Relaxed structures from a DFT study of these cases:
- bulk polar (Pca21) Hf0.5Zr0.5O2; ordered alloy, stress-free
- bulk tetragonal WSi2; stress-free
- a shorted capacitor of polar (Pca21) Hf0.5Zr0.5O2 (001) between Si-ended WSi2(001) electrodes; 8 cation planes thick, ordered alloy, tetragonal WSi2 strained to fit the film, abrupt single-domain model

They can include metastable forms, forms that only their symmetry keeps from distorting, and reference structures, such as a clean host or a free molecule. Many lattices were held, and may come from another functional. Learned potentials proposed many of the starting structures, and made any amorphous part.

A periodic stack of film and electrode (16 Hf, 64 O, 30 Si, 15 W and 16 Zr atoms), relaxed in r2SCAN+rVV10 with its third lattice vector free:
141
Lattice="5.2469 5.0351 0 -5.2438 5.0351 0 2.8427 -0.6698 32.8452" pbc="T T T"
Hf 5.046 4.967 0.024
Zr 2.452 2.662 0.066
O 0.73 1.586 0.712
O 3.38 5.929 0.655
O -1.854 6.016 0.712
O 0.754 6.629 0.69
O -3.892 4.009 1.041
O -1.22 3.55 1.183
O 1.368 4.023 1.244
O -1.271 8.627 1.286
Hf 0.153 2.629 2.502
Zr -2.463 4.983 2.456
Hf 0.157 7.622 2.472
Zr 2.775 4.954 2.56
O -0.706 0.929 3.197
O 1.925 1.652 3.171
O -0.699 5.955 3.204
O 1.923 6.695 3.162
O -1.401 3.607 3.73
O 1.197 9.036 3.677
O 3.851 3.584 3.778
O 1.206 3.994 3.766
Zr 2.442 2.607 5.048
Hf 5.071 4.946 5.018
Hf -0.187 4.951 5.034
Zr 2.448 7.647 5.017
O 0.665 1.626 5.707
O -1.944 5.919 5.692
O 3.294 5.914 5.663
O 0.671 6.664 5.7
O -1.235 3.571 6.275
O 4.016 3.582 6.291
O 1.363 3.99 6.286
O 1.373 9.028 6.253
Hf 0.166 7.654 7.546
Hf 0.159 2.627 7.558
Zr -2.463 4.965 7.555
Zr 2.781 4.964 7.559
O 1.933 1.667 8.192
O -0.686 5.942 8.216
O 4.561 5.938 8.217
O 1.943 6.702 8.19
O -1.384 3.586 8.806
O 3.86 3.581 8.814
O 1.211 4.008 8.814
O 1.224 9.034 8.798
Zr 2.436 2.608 10.084
Hf 5.073 4.937 10.062
Hf -0.199 4.965 10.081
Zr 2.444 7.659 10.088
O 0.621 1.657 10.695
O -1.978 5.911 10.703
O 3.308 5.909 10.732
O 0.658 6.7 10.687
O -1.273 3.588 11.332
O 4.016 3.573 11.342
O 1.35 4.008 11.34
O 1.363 9.049 11.349
Hf 0.117 2.617 12.546
Zr 2.808 4.942 12.576
Hf 0.189 7.624 12.58
Zr -2.454 4.966 12.672
O 1.916 1.734 13.108
O -0.616 5.855 13.115
O 2.014 6.713 13.1
O 4.608 5.921 13.354
O -1.345 3.506 13.868
O 3.887 3.527 13.851
O 1.199 3.988 13.885
O 1.232 8.997 13.902
Zr 2.371 2.628 14.992
Zr 2.469 7.496 15.068
Hf 5.004 4.814 15.164
Hf -0.268 4.892 15.166
O -2.158 5.736 15.193
O 0.641 6.661 15.452
O 3.242 5.71 15.69
O 0.86 1.391 16.087
O 3.887 3.315 16.381
O -1.438 3.391 16.416
O 1.231 3.847 16.436
O 1.216 8.842 16.49
Zr -2.778 5.243 17.196
O -0.749 5.601 17.255
Hf 0.137 7.316 17.48
Hf -0.009 2.6 17.64
Zr 2.764 4.535 17.763
O 4.566 5.663 18.026
O 1.974 6.54 18.089
Si 4.106 2.914 19.722
Si 0.857 4.009 19.748
Si -2.034 4.607 19.657
Si 4.993 5.644 19.678
Si 2 6.775 19.784
W 1.938 1.699 20.179
W -1.157 2.717 20.999
W 6.222 3.835 21.032
W 2.974 4.783 21.04
W -0.166 5.892 21.075
Si -2.17 4.739 22.22
O 1.71 2.098 22.28
Si 4.22 2.896 22.304
Si 0.915 3.744 22.287
Si 5.001 5.751 22.309
Si 1.982 6.832 22.348
Si -1.147 2.792 23.607
Si 6.2 3.846 23.62
Si 2.967 4.771 23.63
Si -0.136 5.825 23.62
Si 1.986 1.793 23.886
W 4.08 2.803 24.911
W 0.891 3.825 24.947
W -2.216 4.822 24.895
W 5.108 5.816 24.929
W 1.977 6.832 24.937
Si -1.187 2.794 26.229
Si 6.178 3.814 26.239
Si 3.013 4.838 26.234
Si -0.127 5.833 26.232
Si 1.958 1.785 26.298
Si 4.081 2.859 27.503
Si 0.948 3.813 27.525
Si -2.231 4.808 27.575
Si 5.082 5.808 27.567
Si 1.958 6.831 27.58
W 1.983 1.778 28.75
W 6.154 3.832 28.762
W 3.008 4.813 28.81
W -0.083 5.833 28.829
W 4.013 7.836 28.803
Si 4.008 2.726 29.987
Si 0.765 3.738 30.042
Si 5.213 5.939 30.152
Si -2.022 4.929 30.253
Si 2.091 6.882 30.269
O 2.615 5.434 31.017
O 3.921 3.019 31.625
O 1.605 7.762 31.647
O 1.008 3.424 31.66
Hf 2.655 4.307 32.757
Zr 5.332 6.909 32.808
